Relaxed structures: amorphous In68Si19Ga13 oxide

A learned potential made each cell by melting and quenching, and DFT then relaxed it at 0 K.

A cell of the glass, with its volume free (Ga5In27O62Si7), relaxed in r2SCAN+rVV10:
101
Lattice="10.8556 0 0 0 10.8556 0 0 0 10.8556" pbc="T T T"
Si 4.009 3.533 0.211
O 4.205 6.798 0.23
O 10.721 2.126 0.255
In 6.154 6.032 0.433
O 9.952 5.259 0.598
O 2.517 3.098 0.768
O 1.75 6.982 0.85
In 8.729 3.435 0.938
In 7.763 8.995 0.947
O 5.982 10.133 0.939
O 9.569 8.093 1.429
O 4.591 4.32 1.521
Si 3.248 7.33 1.495
O 3.56 8.908 1.518
O 0.82 10.226 1.451
O 7.364 4.829 1.627
O 6.985 2.066 1.777
In 0.139 1.24 2.074
O 6.545 7.428 2.131
O 9.075 10.698 2.102
In 10.559 6.361 2.311
In 2.466 4.216 2.643
Ga 10.376 9.35 2.576
In 4.681 10.369 2.58
O 9.544 2.724 2.735
O 3.43 6.421 2.803
O 4.222 1.565 2.897
Ga 7.434 6.1 2.978
In 5.609 3.15 3.059
O 0.616 7.948 3.229
In 7.978 1.117 3.389
O 1.39 2.343 3.358
O 0.762 5.014 3.528
O 6.474 10.419 3.703
O 9.004 6.202 3.85
O 6.318 5.065 4.141
O 3.267 10.094 4.13
O 0.132 10.298 4.144
O 3.789 4.24 4.271
In 2.76 1.169 4.456
In 10.642 3.291 4.523
In 4.668 6.422 4.547
In 1.761 8.826 4.626
O 6.813 2.442 4.748
O 9.402 1.354 4.936
O 8.142 8.823 4.899
O 5.492 8.264 5.043
Si 6.623 9.411 4.986
O 2.937 7.205 5.421
Si 10.456 0.264 5.457
Ga 8.783 7.211 5.505
Ga 7.496 4.444 5.578
O 0.98 1.101 5.84
Si 3.334 3.761 5.807
O 3.66 2.211 5.929
O 1.691 3.972 5.93
O 9.329 4.041 5.919
In 1.304 5.957 5.976
O 10.535 7.166 6.026
O 7.446 6.198 6.297
O 6.544 10.486 6.276
Ga 6.641 1.672 6.496
O 1.496 9.229 6.696
O 9.977 10.266 6.736
O 4.172 4.747 6.777
O 6.952 3.585 7.123
In 3.366 8.388 7.325
O 3.544 10.57 7.357
O 8.13 1.329 7.59
In 1.408 0.311 7.726
In 8.042 10.13 7.743
O 5.26 1.821 7.804
O 1.847 6.8 7.807
O 8.587 8.17 7.76
In 10.754 8.29 7.805
In 8.965 3.274 7.975
O 5.127 7.871 8.232
In 7.033 6.875 8.292
Si 4.174 0.766 8.408
O 10.829 2.08 8.406
In 5.258 3.874 8.381
O 9.261 5.168 8.851
O 2.771 1.511 8.95
O 0.246 10.105 9.217
O 6.386 5.236 9.397
O 5.052 10.831 9.517
In 2.577 6.298 9.644
O 2.795 8.573 9.575
O 3.6 4.421 9.721
O 0.935 4.904 9.654
O 10.696 7.294 9.733
In 9.709 0.855 9.78
In 1.364 2.895 9.806
Si 10.362 5.689 9.905
O 8.191 2.456 10.041
O 8.075 10.444 9.968
In 4.884 8.848 10.194
O 6.838 7.822 10.293
O 5.098 2.565 10.412
In 6.559 1.078 10.722
In 1.074 8.891 10.769

A cell of the glass, with its volume free (Ga5In27O64Si8), relaxed in r2SCAN+rVV10:
104
Lattice="11.0334 0 0 0 11.0334 0 0 0 11.0334" pbc="T T T"
O 6.926 3.279 0.234
O 3.225 3.091 0.543
O 1.479 8.458 0.647
O 6.546 5.835 0.728
Si 9.341 0.136 0.811
Si 7.629 4.667 0.815
O 10.918 3.139 0.94
O 5.762 10.796 0.869
O 10.925 10.757 1.005
In 0.153 5.29 1.341
In 3.051 7.38 1.62
In 6.573 8.794 1.597
O 2.515 0.355 1.676
O 2.418 5.437 1.715
O 8.855 1.283 1.923
In 10.661 8.696 1.904
O 8.711 9.84 1.855
O 4.472 8.745 2.113
In 3.545 3.565 2.45
O 8.121 4.338 2.381
O 10.117 6.774 2.453
In 4.414 10.951 2.52
In 9.936 2.885 2.896
O 5.196 4.788 2.971
Ga 1.376 0.092 3.104
O 0.308 4.438 3.227
O 7.2 7.655 3.231
In 8.043 0.062 3.448
O 4.675 1.885 3.364
O 0.895 9.381 3.492
O 6.208 10.154 3.529
O 0.227 1.388 3.75
In 8.569 6.11 3.736
In 6.492 3.518 3.905
O 2.474 6.923 3.853
Ga 1.602 5.259 4.188
O 7.617 1.865 4.326
O 2.965 10.871 4.267
O 3.03 4.127 4.443
Ga 6.161 8.549 4.478
O 9.248 4.001 4.697
In 4.517 5.847 4.653
In 2.622 8.806 4.809
O 9.361 10.485 4.918
O 6.796 5.495 5.02
O 4.556 7.947 5.042
In 4.005 1.372 5.342
O 9.17 7.141 5.597
In 10.53 0.986 5.654
O 5.573 2.967 5.904
O 1.272 5.718 6
O 7.007 8.42 6.138
O 5.444 0.112 6.233
O 0.234 3.045 6.249
Si 9.708 3.597 6.2
In 7.027 1.527 6.337
In 8.967 9.201 6.494
O 9.006 2.199 6.706
O 4.245 5.567 6.754
In 7.474 6.315 6.783
In 10.767 6.708 6.81
O 2.562 9.475 6.846
O 11.02 8.884 6.893
O 3.159 2.032 7.101
O 9.328 4.848 7.139
O 0.643 0.379 7.269
O 7.976 10.924 7.303
Ga 2.527 5.75 7.368
In 4.451 3.626 7.539
In 6.055 9.657 7.546
Si 1.139 9.865 7.522
In 1.324 2.504 7.981
O 1.954 7.187 8.318
O 5.241 7.968 8.413
O 2.475 4.257 8.491
O 8.393 8.626 8.503
O 6.922 2.48 8.712
O 7.446 5.695 8.715
O 10.207 6.597 8.726
In 8.12 0.827 9.111
In 3.397 8.451 9.125
O 10.444 3.465 9.201
Ga 9.286 5.052 9.155
O 1.274 9.615 9.157
O 6.226 10.722 9.311
O 5.095 4.226 9.474
O 1.046 1.666 9.948
In 5.933 6.542 9.916
Si 5.983 2.946 9.995
In 0.539 7.533 9.954
Si 8.506 8.737 10.098
O 3.722 10.342 10.139
O 4.989 1.698 10.295
Si 5.147 0.092 10.431
Si 10.76 2.522 10.493
O 0.921 5.59 10.536
O 8.606 10.366 10.515
O 9.519 1.434 10.58
In 2.887 4.824 10.601
O 3.863 6.833 10.567
O 7.089 8.232 10.727
O 9.802 8.173 10.897
In 1.71 10.855 10.893
O 9.011 4.972 11.025

A cell of the glass, with its volume free (Ga5In25O59Si7), relaxed in r2SCAN+rVV10:
96
Lattice="10.6757 0 0 0 10.6757 0 0 0 10.6757" pbc="T T T"
O 4.684 10.338 0.334
O 2.45 9.145 0.473
O 2.898 6.211 0.649
In 1.072 7.446 0.646
In 1.049 0.162 0.653
Si 5.805 0.796 0.65
O 5.053 2.188 0.997
O 9.588 0.631 1.133
O 2.449 1.558 1.117
In 6.508 7.122 1.09
Si 1.187 4.078 1.334
O 0.333 5.461 1.259
Ga 9.209 2.45 1.379
O 8.286 6.178 1.567
O 6.727 0.314 1.936
Ga 3.775 9.404 1.853
O 0.177 2.987 2.096
O 2.553 4.021 2.27
O 5.711 5.601 2.286
O 5.498 8.643 2.351
O 7.873 2.963 2.467
In 3.703 5.828 2.641
O 0.425 8.247 2.596
In 3.572 2.085 2.813
O 3.039 7.901 2.802
Si 6.573 9.689 2.95
In 7.649 4.975 3.134
O 7.968 8.861 3.067
O 0.81 0.308 3.177
In 9.749 9.905 3.243
O 3.6 10.659 3.216
Si 1.609 7.704 3.6
O 1.628 6.116 3.766
In 7.026 1.85 4.082
In 0.142 2.035 4.183
O 5.027 2.6 4.343
O 6.253 10.47 4.333
O 8.933 1.103 4.47
O 3.937 4.845 4.543
O 8.917 5.964 4.457
O 2.345 2.299 4.66
In 2.162 10.547 4.832
O 7.052 3.807 4.869
In 1.939 4.435 4.933
O 1.637 8.503 5.017
O 10.656 3.798 5.078
Si 5.426 4.226 5.092
O 6.014 5.887 5.101
In 8.501 7.776 5.188
O 9.679 9.379 5.277
O 4.223 7.898 5.79
Si 5.563 7.04 6.094
O 6.702 8.234 6.098
O 0.589 0.746 6.187
In 9.833 5.267 6.211
In 5.414 9.965 6.209
O 3.581 0.234 6.312
In 9.061 0.217 6.556
In 3.706 2.275 6.576
O 1.371 5.687 6.582
O 5.046 3.874 6.681
O 6.938 0.706 6.808
In 2.47 7.439 6.773
O 9.382 7.102 7.012
O 5.559 6.514 7.617
O 2.036 2.994 7.678
Ga 0.999 1.425 7.864
O 1.756 8.883 8.03
O 10.002 4.329 8.071
O 8.641 9.491 8.239
O 7.289 3.038 8.295
O 5.181 9.444 8.258
Ga 6.352 1.427 8.39
O 9.826 1.351 8.375
In 10.417 8.297 8.382
In 6.08 4.691 8.491
O 4.559 1.767 8.567
In 1.32 4.871 8.603
O 2.911 6.326 8.697
Ga 9.049 2.966 8.778
In 6.665 7.983 8.789
In 3.366 9.793 9.224
O 1.952 0.738 9.314
O 7.48 5.998 9.407
O 0.167 6.574 9.561
O 4.445 4.54 9.834
Si 3.848 6.084 10.012
O 6.931 0.89 10.103
In 3.38 2.524 10.173
O 5.027 7.183 10.208
In 8.661 10.174 10.261
O 1.59 3.733 10.419
O 10.557 9.199 10.434
O 9.123 3.451 10.535
In 9.218 5.575 10.527
O 7.381 8.636 10.629

A cell of the glass, with its volume free (Ga5In25O59Si7), relaxed in r2SCAN+rVV10:
96
Lattice="10.7056 0 0 0 10.7056 0 0 0 10.7056" pbc="T T T"
O 2.798 1.724 0.036
O 8.531 3.932 0.245
O 2.719 7.502 0.244
O 6.494 5.383 0.293
O 10.4 1.538 0.546
In 10.02 10.13 0.514
O 5.722 8.196 0.635
O 3.686 4.901 0.882
O 4.324 10.438 1.023
O 6.303 1.671 1.334
In 5.164 3.396 1.3
Si 7.648 4.777 1.329
O 0.282 6.734 1.365
O 1.085 3.727 1.646
Si 5.137 9.24 1.762
O 0.994 9.926 1.823
In 2.585 0.694 1.9
O 8.527 5.925 2.027
Ga 10.497 2.45 2.122
In 1.876 8.028 2.083
O 9.03 10.704 2.346
O 6.682 4.212 2.539
O 3.607 2.543 2.554
Si 9.876 6.62 2.55
O 3.883 8.615 2.634
O 6.323 9.755 2.743
In 2.636 4.465 2.769
In 7.509 1.242 2.898
O 9.01 3.071 2.957
O 9.365 8.077 3.008
O 2.578 6.401 3.429
O 0.564 1.402 3.487
O 5.764 6.907 3.476
O 10.583 5.76 3.748
In 7.37 8.3 3.795
In 10.281 9.832 3.778
O 3.257 0.341 4.05
Ga 4.105 7.376 4
O 1.273 8.584 4.119
O 4.331 4.394 4.202
In 4.373 1.999 4.471
In 6.524 5.252 4.471
O 6.416 1.78 4.597
In 9.676 4.105 4.709
O 8.354 9.732 5.04
Si 0.325 1.593 5.129
O 7.92 6.761 5.085
In 1.194 6.718 5.252
O 9.536 2.106 5.527
In 2.444 9.843 5.478
O 0.363 0.021 5.605
O 1.371 2.726 5.569
O 7.865 4.259 5.638
O 3.451 7.967 5.625
Si 3.966 4.644 5.794
O 2.504 5.27 6.065
O 6.073 8.936 6.098
O 5.127 5.702 6.194
In 7.501 2.361 6.349
O 4.002 3.075 6.302
O 10.564 5.092 6.391
O 10.596 7.855 6.384
Si 7.52 9.571 6.435
In 8.981 6.557 6.817
O 7.432 0.379 7.083
In 4.901 7.579 7.164
In 1.39 3.926 7.357
O 2.058 10.168 7.482
O 6.21 3.5 7.563
O 8.269 8.675 7.611
In 0.087 9.415 7.686
Ga 4.553 2.944 8.221
O 4.192 1.102 8.485
O 1.133 2.172 8.579
O 8.427 2.416 8.57
O 3.183 4.183 8.61
O 3.582 7.934 8.697
Ga 8.187 0.572 8.773
O 8.639 5.931 8.779
O 5.988 6.864 8.842
Ga 2.377 0.749 8.966
O 0.869 7.827 9.038
O 9.876 10.632 9.093
In 7.185 4.352 9.178
O 0.499 4.633 9.522
Si 2.321 8.379 9.594
In 10.1 2.818 9.694
In 7.317 8.239 9.702
O 6.986 10.381 9.82
O 5.46 3.033 9.952
In 10.28 6.496 10.039
O 2.057 9.922 10.019
In 5.321 0.884 10.304
In 2.236 3.717 10.438
In 4.633 6.571 10.5
O 9.146 8.255 10.623

A cell of the glass, with its volume free (Ga5In27O62Si7), relaxed in r2SCAN+rVV10:
101
Lattice="10.9382 0 0 0 10.9382 0 0 0 10.9382" pbc="T T T"
O 9.059 4.514 0.123
O 3.672 9.594 0.231
O 2.699 4.15 0.45
O 7.702 1.892 0.57
In 0.341 7.379 0.703
O 3.116 1.364 0.893
O 6.561 6.933 0.901
In 7.248 3.844 0.961
Ga 2.108 10.619 1.063
In 1.507 2.63 1.216
In 9.529 1.304 1.273
In 5.421 8.762 1.371
O 5.289 3.183 1.642
O 9.564 8.072 1.743
In 3.383 5.658 1.849
O 0.533 0.735 1.853
O 1.324 6.087 1.89
O 1.329 8.979 1.867
O 8.873 10.57 2.234
In 8.185 6.738 2.528
O 4.17 7.485 2.489
O 5.504 10.469 2.521
In 4.772 1.421 2.565
O 7.491 4.825 2.721
O 0.6 3.548 2.789
In 10.579 9.661 2.899
O 2.804 10.732 3.127
O 6.995 8.327 3.22
O 9.225 2.445 3.371
In 2.837 8.662 3.509
In 7.328 10.553 3.484
O 3.009 4.866 3.791
In 0.83 5.559 3.806
O 3.518 2.399 3.931
O 6.578 1.506 4.03
Si 10.685 2.811 3.958
O 9.729 6.19 4.063
In 7.434 3.438 4.285
Ga 2.408 1.056 4.42
O 0.541 1.508 4.565
O 1.602 7.361 4.634
O 10.328 9.853 4.916
Si 3.755 3.919 4.967
O 10.791 3.955 5.121
In 6.297 8.198 5.118
O 5.4 3.607 5.196
O 4.216 8.671 5.186
O 7.646 5.279 5.415
Si 9.014 6.176 5.554
O 7.234 10.107 5.619
O 8.426 7.678 5.734
Ga 0.257 0.203 5.922
O 2.102 0.042 5.96
O 2.617 3.305 6.043
O 4.101 5.423 5.97
In 6.551 1.073 6.188
O 8.087 2.56 6.235
In 2.817 6.963 6.252
O 4.573 0.972 6.511
In 5.967 5.125 6.73
O 9.93 5.719 6.824
In 9.18 9.313 6.757
In 3.863 9.979 6.809
In 0.673 3.976 7.036
O 5.996 7.342 6.95
O 9.965 0.293 7.255
O 1.677 5.74 7.568
In 3.092 1.969 7.659
O 3.075 8.303 7.741
O 0.052 8.7 7.768
O 0.997 2.12 7.921
Si 7.933 2.835 7.857
O 6.973 4.083 8.112
O 7.333 1.372 8.325
Si 6.369 8.236 8.285
O 7.913 8.736 8.386
O 5.416 9.564 8.375
In 10.773 6.744 8.451
O 3.073 0.027 8.644
O 9.331 3.037 8.704
O 3.618 3.601 8.87
In 10.753 0.844 9.135
In 1.756 9.121 9.051
O 0.234 4.725 9.365
O 6.099 7.08 9.355
In 2.513 5.325 9.558
Ga 4.495 10.519 9.8
O 1.523 7.184 9.927
Si 10.015 3.8 10.022
O 5.372 1.149 10.119
O 9.1 0.056 10.234
Ga 7.214 0.681 10.154
O 9.746 7.332 10.167
O 0.954 10.457 10.381
O 5.99 4.635 10.474
In 8.584 8.932 10.55
Si 5.706 6.208 10.637
O 10.775 2.487 10.742
In 4.437 2.958 10.677
O 4.09 6.334 10.829
O 6.725 9.807 10.845

A cell of the glass, with its volume free (Ga5In27O64Si8), relaxed in r2SCAN+rVV10:
104
Lattice="10.9882 0 0 0 10.9882 0 0 0 10.9882" pbc="T T T"
O 10.731 0.67 0.119
O 1.83 7.668 0.147
In 10.731 7.953 0.067
O 7.302 8.507 0.275
O 2.771 10.542 0.436
In 7.546 10.64 0.607
O 5.527 0.457 0.707
In 9.576 2.56 0.716
O 3.296 2.436 0.935
O 8.166 4.051 0.992
O 9.523 9.406 1.241
O 5.522 3.82 1.461
O 10 6.676 1.493
In 3.159 8.518 1.466
O 8.464 1.116 1.688
In 3.387 4.585 1.893
In 3.721 0.537 2.034
Si 6.972 4.419 1.967
In 8.253 7.773 2.075
O 6.867 6.052 2.205
In 10.976 10.548 2.207
O 3.834 6.7 2.326
O 1.343 4.747 2.472
O 1.185 8.752 2.645
O 1.598 0.783 2.721
O 10.356 2.744 2.698
Ga 5.46 7.045 3.044
O 6.473 8.599 3.03
O 3.883 9.602 3.192
In 0.121 6.887 3.29
Si 0.331 3.865 3.372
O 7.177 3.71 3.488
In 8.722 1.703 3.721
O 4.075 3.813 3.722
O 6.757 1.108 3.919
O 4.235 1.176 3.909
Ga 5.536 2.554 3.894
O 9.36 8.129 3.875
O 9.714 10.82 3.898
O 10.364 5.017 4.12
In 5.878 10.227 4.263
In 2.198 9.049 4.539
In 2.283 1.443 4.699
O 1.067 3.162 4.68
O 5.277 6.273 4.694
Si 9.229 9.5 4.77
O 1.171 7.206 5.042
O 7.742 9.725 5.373
O 9.26 2.829 5.59
In 7.631 4.124 5.609
In 3.91 4.317 5.685
O 5.798 3.134 5.755
O 1.837 10.719 5.758
O 3.566 8.162 5.867
O 10.269 9.424 5.988
In 0.039 4.554 6.092
O 7.397 6.099 6.149
Si 5.84 6.645 6.149
O 5.22 10.657 6.213
O 3.342 2.319 6.399
O 2.109 4.848 6.705
O 6.011 8.089 6.835
In 2.289 6.921 6.919
In 5.412 1.548 7.115
O 4.91 5.631 7.062
O 10.088 6.131 7.064
Ga 10.386 7.969 7.061
Ga 4.509 9.197 7.055
O 7.508 0.961 7.243
In 9.235 2.009 7.617
In 7.59 9.912 7.589
O 1.044 8.321 7.711
O 7.91 3.991 7.775
In 1.433 10.382 7.839
O 0.044 3.445 7.944
In 2.219 2.952 8.044
In 8.187 6.37 8.108
O 8.841 8.308 8.116
O 10.515 0.476 8.297
O 3.368 9.706 8.35
O 3.133 6.732 8.856
O 2.082 1.122 8.997
O 5.217 1.185 9.111
O 3.871 3.555 9.065
O 6.12 9.437 9.085
In 4.766 5.395 9.21
Si 7.901 3.901 9.437
O 6.386 6.766 9.43
Ga 10.76 4.479 9.538
O 8.71 2.53 9.715
O 8.986 5.16 9.703
O 0.698 6.032 9.707
O 0.049 9.477 9.757
O 8.53 10.721 9.766
Si 10.134 10.81 9.774
O 6.367 4.047 9.869
In 4.341 10.488 9.979
Si 2.225 6.422 10.176
Si 6.128 8.205 10.181
In 5.063 2.546 10.674
O 0.361 3.315 10.819
O 3.205 5.373 10.937
O 4.681 8.407 10.899
In 1.654 1.574 10.974
